Relaxed crystal structures

Ga7Al24RuN32 (Cm), relaxed in r2SCAN:
{"group": "Cm", "cell": {"a": 14.814, "b": 12.509, "c": 10.049, "beta": 132.7}, "sites": [["Ga", "2a", 0, 0, 0], ["Ga", "2a", 0.001, 0, 0.5], ["Ga", "2a", 0.4992, 0, 0.4999], ["Ga", "4b", 0.0001, 0.2501, 0.0005], ["Ga", "4b", 0.4994, 0.2484, 0.4984], ["Al", "2a", 0.3274, 0, 0.5752], ["Al", "2a", 0.3328, 0, 0.0792], ["Al", "2a", 0.8334, 0, 0.0819], ["Al", "2a", 0.8334, 0, 0.5825], ["Al", "4b", 0.0835, 0.1251, 0.8328], ["Al", "4b", 0.0839, 0.1256, 0.3329], ["Al", "4b", 0.084, 0.3763, 0.3298], ["Al", "4b", 0.0868, 0.3734, 0.8352], ["Al", "4b", 0.2463, 0.127, 0.7475], ["Al", "4b", 0.2499, 0.1253, 0.2479], ["Al", "4b", 0.251, 0.3754, 0.7489], ["Al", "4b", 0.2543, 0.3751, 0.2553], ["Al", "4b", 0.3328, 0.2494, 0.5818], ["Al", "4b", 0.333, 0.25, 0.0818], ["Ru", "2a", 0.4928, 0, 0.9712], ["N", "2a", 0.0003, 0, 0.1949], ["N", "2a", 0.312, 0, 0.7476], ["N", "2a", 0.3303, 0, 0.2683], ["N", "2a", 0.4985, 0, 0.1879], ["N", "2a", 0.4986, 0, 0.7018], ["N", "2a", 0.8309, 0, 0.7686], ["N", "2a", 0.8317, 0, 0.2695], ["N", "2a", 1, 0, 0.694], ["N", "4b", 0.085, 0.1268, 0.5219], ["N", "4b", 0.0868, 0.1248, 0.0238], ["N", "4b", 0.0874, 0.3764, 0.5239], ["N", "4b", 0.0955, 0.37, 0.0309], ["N", "4b", 0.2492, 0.1258, 0.4361], ["N", "4b", 0.249, 0.1256, 0.9385], ["N", "4b", 0.2513, 0.375, 0.4408], ["N", "4b", 0.2513, 0.3752, 0.9381], ["N", "4b", 0.3301, 0.2494, 0.7682], ["N", "4b", 0.3309, 0.2494, 0.2687], ["N", "4b", 0.4997, 0.2496, 0.194], ["N", "4b", 0.4996, 0.2496, 0.6937]]}

Ga7Al24WN32 (P1), relaxed in r2SCAN:
{"group": "P1", "cell": {"a": 9.71, "b": 9.703, "c": 9.708, "alpha": 62.72, "beta": 112, "gamma": 80.38}, "sites": [["W", "1a", 0.9742, 0.5117, 0.4905], ["Ga", "1a", 0.5015, 0.5002, 0.0021], ["Ga", "1a", -0.0004, 0.9997, -0.0006], ["Ga", "1a", 0.501, 0.9988, 0.5003], ["Ga", "1a", 0.2507, 0.2502, 0.5009], ["Ga", "1a", 0.749, 0.2501, -0.0018], ["Ga", "1a", 0.2514, 0.7495, 0.0022], ["Ga", "1a", 0.7502, 0.7448, 0.4985], ["Al", "1a", 0.3331, 0.2507, 0.0817], ["Al", "1a", 0.2132, 0.122, 0.8373], ["Al", "1a", 0.3746, 0.8763, 0.2503], ["Al", "1a", 0.8293, 0.2496, 0.582], ["Al", "1a", 0.7086, 0.1244, 0.3338], ["Al", "1a", 0.8753, 0.8751, 0.7474], ["Al", "1a", 0.3336, 0.7508, 0.583], ["Al", "1a", 0.2106, 0.6239, 0.3357], ["Al", "1a", 0.3764, 0.3756, 0.7505], ["Al", "1a", 0.8305, 0.7556, 0.0726], ["Al", "1a", 0.7086, 0.6258, 0.8331], ["Al", "1a", 0.8751, 0.3717, 0.2458], ["Al", "1a", 0.5827, 0.0018, 0.081], ["Al", "1a", 0.4599, 0.8744, 0.8354], ["Al", "1a", 0.6283, 0.6241, 0.2561], ["Al", "1a", 0.0837, 0.0014, 0.5829], ["Al", "1a", 0.9609, 0.8826, 0.3309], ["Al", "1a", 0.1307, 0.6265, 0.7554], ["Al", "1a", 0.5818, 0.5002, 0.5822], ["Al", "1a", 0.4575, 0.3749, 0.3331], ["Al", "1a", 0.6237, 0.1263, 0.7481], ["Al", "1a", 0.0824, 0.5012, 0.0814], ["Al", "1a", 0.9576, 0.3751, 0.8355], ["Al", "1a", 0.1275, 0.1258, 0.2506], ["N", "1a", 0.0021, 0.2965, 0.7023], ["N", "1a", 0.3301, 0.0628, 0.2675], ["N", "1a", 0.3757, 0.1872, 0.9385], ["N", "1a", 0.2119, 0.9371, 0.0259], ["N", "1a", 0.4999, 0.3054, 0.1943], ["N", "1a", 0.8291, 0.0598, 0.7686], ["N", "1a", 0.875, 0.1869, 0.4386], ["N", "1a", 0.7121, 0.9361, 0.5232], ["N", "1a", -0.001, 0.8032, 0.1966], ["N", "1a", 0.3322, 0.5617, 0.7699], ["N", "1a", 0.3752, 0.6874, 0.439], ["N", "1a", 0.2166, 0.4366, 0.5266], ["N", "1a", 0.5003, 0.8055, 0.6953], ["N", "1a", 0.8216, 0.5654, 0.2485], ["N", "1a", 0.8755, 0.6871, 0.9353], ["N", "1a", 0.7113, 0.4371, 0.022], ["N", "1a", 0.251, 0.0553, 0.6953], ["N", "1a", 0.5754, 0.817, 0.2634], ["N", "1a", 0.6246, 0.9382, 0.9371], ["N", "1a", 0.4629, 0.6876, 0.027], ["N", "1a", 0.75, 0.0568, 0.1933], ["N", "1a", 0.0815, 0.8135, 0.7695], ["N", "1a", 0.1276, 0.9388, 0.4392], ["N", "1a", 0.9676, 0.6993, 0.5267], ["N", "1a", 0.2489, 0.5557, 0.194], ["N", "1a", 0.5804, 0.3112, 0.7681], ["N", "1a", 0.6225, 0.4345, 0.4393], ["N", "1a", 0.4618, 0.1867, 0.5235], ["N", "1a", 0.7489, 0.5543, 0.6961], ["N", "1a", 0.0805, 0.312, 0.2676], ["N", "1a", 0.125, 0.4369, 0.9377], ["N", "1a", 0.9629, 0.186, 0.0265]]}

FeGa7Al24N32 (Cm), relaxed in r2SCAN:
{"group": "Cm", "cell": {"a": 14.787, "b": 12.504, "c": 10.077, "beta": 132.92}, "sites": [["Fe", "2a", 0, 0, 0], ["Ga", "2a", 0.0002, 0, 0.5005], ["Ga", "2a", 0.5003, 0, 0.0013], ["Ga", "2a", 0.5005, 0, 0.5014], ["Ga", "4b", 0, 0.2502, 0.0011], ["Ga", "4b", 0.0003, 0.2498, 0.5012], ["Al", "2a", 0.3331, 0, 0.0833], ["Al", "2a", 0.3331, 0, 0.5832], ["Al", "2a", 0.8327, 0, 0.0827], ["Al", "2a", 0.8328, 0, 0.5825], ["Al", "4b", 0.0848, 0.1252, 0.3349], ["Al", "4b", 0.0848, 0.125, 0.8347], ["Al", "4b", 0.0847, 0.375, 0.3351], ["Al", "4b", 0.0845, 0.3749, 0.8349], ["Al", "4b", 0.2513, 0.125, 0.2519], ["Al", "4b", 0.2509, 0.1249, 0.7513], ["Al", "4b", 0.2507, 0.3749, 0.2511], ["Al", "4b", 0.2506, 0.3748, 0.7511], ["Al", "4b", 0.333, 0.25, 0.0832], ["Al", "4b", 0.333, 0.2501, 0.5831], ["N", "2a", 0.0004, 0, 0.1966], ["N", "2a", 0.0003, 0, 0.6954], ["N", "2a", 0.3303, 0, 0.2692], ["N", "2a", 0.3302, 0, 0.7691], ["N", "2a", 0.5004, 0, 0.1958], ["N", "2a", 0.5004, 0, 0.6957], ["N", "2a", 0.828, 0, 0.7661], ["N", "2a", 0.8299, 0, 0.2688], ["N", "4b", 0.0003, 0.2501, 0.1957], ["N", "4b", 0.0003, 0.25, 0.6956], ["N", "4b", 0.0874, 0.3751, 0.0254], ["N", "4b", 0.0873, 0.3748, 0.5253], ["N", "4b", 0.0877, 0.1251, 0.5256], ["N", "4b", 0.0885, 0.1262, 0.0259], ["N", "4b", 0.2509, 0.125, 0.4403], ["N", "4b", 0.2509, 0.1249, 0.9401], ["N", "4b", 0.2507, 0.3749, 0.4398], ["N", "4b", 0.2506, 0.3749, 0.94], ["N", "4b", 0.3304, 0.2501, 0.2694], ["N", "4b", 0.3301, 0.25, 0.769]]}

MnGa7Al24N32 (Cm), relaxed in r2SCANh:
{"group": "Cm", "cell": {"a": 14.784, "b": 12.445, "c": 10.068, "beta": 132.91}, "sites": [["Mn", "2a", 0, 0, 0], ["Ga", "2a", 0.0019, 0, 0.5031], ["Ga", "2a", 0.5002, 0, 0.5032], ["Ga", "2a", 0.5011, 0, 0.0041], ["Ga", "4b", 0.0014, 0.2497, 0.5045], ["Ga", "4b", 0.0017, 0.2487, 0.0049], ["Al", "2a", 0.1687, 0, 0.4212], ["Al", "2a", 0.1694, 0, 0.9216], ["Al", "2a", 0.6676, 0, 0.4197], ["Al", "2a", 0.6681, 0, 0.9204], ["Al", "4b", 0.1684, 0.2498, 0.4205], ["Al", "4b", 0.1685, 0.2497, 0.9207], ["Al", "4b", 0.2487, 0.3755, 0.7517], ["Al", "4b", 0.2501, 0.3749, 0.2524], ["Al", "4b", 0.2511, 0.1253, 0.7538], ["Al", "4b", 0.252, 0.1247, 0.2546], ["Al", "4b", 0.4162, 0.3756, 0.6659], ["Al", "4b", 0.4167, 0.1253, 0.1691], ["Al", "4b", 0.4169, 0.1253, 0.6694], ["Al", "4b", 0.4168, 0.3758, 0.17], ["N", "2a", 0.0023, 0, 0.2044], ["N", "2a", 0.002, 0, 0.6979], ["N", "2a", 0.1725, 0, 0.6141], ["N", "2a", 0.1763, 0, 0.1156], ["N", "2a", 0.5008, 0, 0.1978], ["N", "2a", 0.5011, 0, 0.6985], ["N", "2a", 0.6695, 0, 0.6103], ["N", "2a", 0.6706, 0, 0.1114], ["N", "4b", 0.0012, 0.2494, 0.1981], ["N", "4b", 0.0014, 0.2497, 0.6989], ["N", "4b", 0.1709, 0.2494, 0.1119], ["N", "4b", 0.171, 0.2499, 0.6119], ["N", "4b", 0.2501, 0.3751, 0.4408], ["N", "4b", 0.2513, 0.1254, 0.9423], ["N", "4b", 0.2507, 0.375, 0.9422], ["N", "4b", 0.2516, 0.1252, 0.4431], ["N", "4b", 0.4107, 0.3767, 0.8482], ["N", "4b", 0.4133, 0.3747, 0.3542], ["N", "4b", 0.4144, 0.1261, 0.8546], ["N", "4b", 0.4148, 0.1257, 0.3548]]}

FeGa7Al24N32 (Cm), relaxed in r2SCANh:
{"group": "Cm", "cell": {"a": 14.754, "b": 12.48, "c": 10.051, "beta": 132.9}, "sites": [["Fe", "2a", 0, 0, 0], ["Ga", "2a", 0.0002, 0, 0.5007], ["Ga", "2a", 0.5002, 0, 0.0014], ["Ga", "2a", 0.5004, 0, 0.5015], ["Ga", "4b", 0, 0.2503, 0.0013], ["Ga", "4b", 0.0003, 0.2498, 0.5013], ["Al", "2a", 0.3331, 0, 0.0834], ["Al", "2a", 0.3331, 0, 0.5834], ["Al", "2a", 0.8327, 0, 0.0829], ["Al", "2a", 0.8327, 0, 0.5825], ["Al", "4b", 0.0845, 0.375, 0.8351], ["Al", "4b", 0.0848, 0.1251, 0.3352], ["Al", "4b", 0.0848, 0.1251, 0.8349], ["Al", "4b", 0.0846, 0.375, 0.3353], ["Al", "4b", 0.2504, 0.3748, 0.7511], ["Al", "4b", 0.2513, 0.1251, 0.252], ["Al", "4b", 0.2508, 0.1249, 0.7514], ["Al", "4b", 0.2506, 0.3749, 0.2512], ["Al", "4b", 0.333, 0.25, 0.0834], ["Al", "4b", 0.333, 0.2501, 0.5833], ["N", "2a", 0.0003, 0, 0.1967], ["N", "2a", 0.0003, 0, 0.6957], ["N", "2a", 0.3304, 0, 0.2696], ["N", "2a", 0.3303, 0, 0.7694], ["N", "2a", 0.5004, 0, 0.196], ["N", "2a", 0.5003, 0, 0.6958], ["N", "2a", 0.8279, 0, 0.7664], ["N", "2a", 0.83, 0, 0.2692], ["N", "4b", 0.0003, 0.2501, 0.1958], ["N", "4b", 0.0002, 0.25, 0.6957], ["N", "4b", 0.0873, 0.3751, 0.0256], ["N", "4b", 0.0871, 0.3748, 0.5255], ["N", "4b", 0.0876, 0.125, 0.5259], ["N", "4b", 0.0884, 0.1263, 0.0261], ["N", "4b", 0.2509, 0.1251, 0.4405], ["N", "4b", 0.2509, 0.1249, 0.9403], ["N", "4b", 0.2506, 0.3749, 0.44], ["N", "4b", 0.2505, 0.3749, 0.9402], ["N", "4b", 0.3305, 0.2502, 0.2697], ["N", "4b", 0.3301, 0.25, 0.7694]]}

Ga7Al24CrN32 (Cm), relaxed in r2SCAN:
{"group": "Cm", "cell": {"a": 14.799, "b": 12.494, "c": 10.055, "beta": 132.78}, "sites": [["Ga", "2a", 0, 0, 0], ["Ga", "2a", 0.0006, 0, 0.5002], ["Ga", "2a", 0.4995, 0, 0.5], ["Ga", "4b", 0.4996, 0.249, 0.4993], ["Ga", "4b", 0.4999, 0.2494, 0.9999], ["Al", "2a", 0.3301, 0, 0.5794], ["Al", "2a", 0.3325, 0, 0.0799], ["Al", "2a", 0.8332, 0, 0.0822], ["Al", "2a", 0.8332, 0, 0.5824], ["Al", "4b", 0.0841, 0.1253, 0.3333], ["Al", "4b", 0.084, 0.1252, 0.8334], ["Al", "4b", 0.0845, 0.3757, 0.3319], ["Al", "4b", 0.0856, 0.3746, 0.8349], ["Al", "4b", 0.2481, 0.1256, 0.7482], ["Al", "4b", 0.2503, 0.1252, 0.2492], ["Al", "4b", 0.2507, 0.3751, 0.7495], ["Al", "4b", 0.2524, 0.3753, 0.2525], ["Al", "4b", 0.3328, 0.2499, 0.0819], ["Al", "4b", 0.3328, 0.2497, 0.582], ["Cr", "2a", 0.4972, 0, 0.9894], ["N", "2a", 0.0002, 0, 0.1947], ["N", "2a", 0.0001, 0, 0.6945], ["N", "2a", 0.3218, 0, 0.7598], ["N", "2a", 0.3301, 0, 0.2677], ["N", "2a", 0.4992, 0, 0.1893], ["N", "2a", 0.4991, 0, 0.6971], ["N", "2a", 0.8305, 0, 0.7685], ["N", "2a", 0.8313, 0, 0.2692], ["N", "4b", 0.0858, 0.1262, 0.523], ["N", "4b", 0.087, 0.1253, 0.0243], ["N", "4b", 0.0874, 0.3758, 0.5239], ["N", "4b", 0.0912, 0.3745, 0.0285], ["N", "4b", 0.2495, 0.1254, 0.9384], ["N", "4b", 0.2498, 0.1253, 0.4377], ["N", "4b", 0.2511, 0.3749, 0.4401], ["N", "4b", 0.2508, 0.3751, 0.9386], ["N", "4b", 0.3305, 0.2496, 0.2686], ["N", "4b", 0.3299, 0.2496, 0.7681], ["N", "4b", 0.4998, 0.2497, 0.1941], ["N", "4b", 0.4999, 0.2495, 0.6947]]}

NiGa7Al24N32 (Cm), relaxed in r2SCAN:
{"group": "Cm", "cell": {"a": 14.777, "b": 12.496, "c": 10.073, "beta": 132.93}, "sites": [["Ni", "2a", 0, 0, 0], ["Ga", "2a", 0.0001, 0, 0.5005], ["Ga", "2a", 0.4994, 0, 0.4986], ["Ga", "2a", 0.4999, 0, 0.9991], ["Ga", "4b", 0.0004, 0.2496, 0.9992], ["Ga", "4b", 0.4998, 0.25, 0.4993], ["Al", "2a", 0.1667, 0, 0.4169], ["Al", "2a", 0.1672, 0, 0.9186], ["Al", "2a", 0.667, 0, 0.4169], ["Al", "2a", 0.6671, 0, 0.9172], ["Al", "4b", 0.1671, 0.2499, 0.4172], ["Al", "4b", 0.1673, 0.2502, 0.9172], ["Al", "4b", 0.2487, 0.1253, 0.2479], ["Al", "4b", 0.2494, 0.1251, 0.7493], ["Al", "4b", 0.2492, 0.3756, 0.7484], ["Al", "4b", 0.2496, 0.3751, 0.2495], ["Al", "4b", 0.4153, 0.1249, 0.6651], ["Al", "4b", 0.4155, 0.3749, 0.6666], ["Al", "4b", 0.4156, 0.1252, 0.1654], ["Al", "4b", 0.4159, 0.3755, 0.1659], ["N", "2a", 0.1703, 0, 0.2318], ["N", "2a", 0.1703, 0, 0.7323], ["N", "2a", 0.4997, 0, 0.3044], ["N", "2a", 0.4997, 0, 0.8046], ["N", "2a", 0.6695, 0, 0.7308], ["N", "2a", 0.67, 0, 0.2312], ["N", "2a", 0.9999, 0, 0.3059], ["N", "2a", 0.9997, 0, 0.805], ["N", "4b", 0.1701, 0.2502, 0.2314], ["N", "4b", 0.1702, 0.2503, 0.7313], ["N", "4b", 0.2492, 0.125, 0.5603], ["N", "4b", 0.2491, 0.375, 0.5599], ["N", "4b", 0.2496, 0.1253, 0.0603], ["N", "4b", 0.2496, 0.3752, 0.0606], ["N", "4b", 0.4122, 0.125, 0.4743], ["N", "4b", 0.4128, 0.1253, 0.975], ["N", "4b", 0.4127, 0.375, 0.4758], ["N", "4b", 0.4127, 0.3751, 0.9748], ["N", "4b", 0.4998, 0.2502, 0.3048], ["N", "4b", 0.4999, 0.2497, 0.8047]]}
